Relaxed structures from a DFT study of gaseous CuCl(PF3); name: chloro(trifluorophosphine)copper

They can include metastable forms and fragments. An ion may have rearranged or come apart. Learned potentials proposed many of the starting structures.

The neutral form of CuCl(PF3) (1 Cl, 1 Cu, 3 F and 1 P atoms, singlet), relaxed in ωB97X-D3(BJ):
6
pbc="F F F"
Cu -1.326 -0.068 0.54
Cl -3.256 -0.174 1.327
F 1.778 -0.681 0.513
P 0.643 0.035 -0.262
F 0.879 -0.548 -1.679
F 1.282 1.436 -0.44

The cation of CuCl(PF3) (1 Cl, 1 Cu, 3 F and 1 P atoms, charge +1, doublet), relaxed in ωB97X-D3(BJ):
6
pbc="F F F"
Cu -1.247 -0.245 0.872
Cl -3.308 -0.059 1.087
F 1.95 -0.62 0.403
P 0.722 0.017 -0.246
F 0.732 -0.562 -1.659
F 1.151 1.468 -0.456

The anion of CuCl(PF3) (1 Cl, 1 Cu, 3 F and 1 P atoms, charge -1, doublet), relaxed in ωB97X-D3(BJ):
6
pbc="F F F"
Cu -1.193 -0.141 0.611
Cl -3.193 -0.266 1.381
F 1.02 -1.583 -0.863
P 0.89 -0.052 -0.122
F 1.073 0.621 -1.579
F 1.403 1.42 0.572
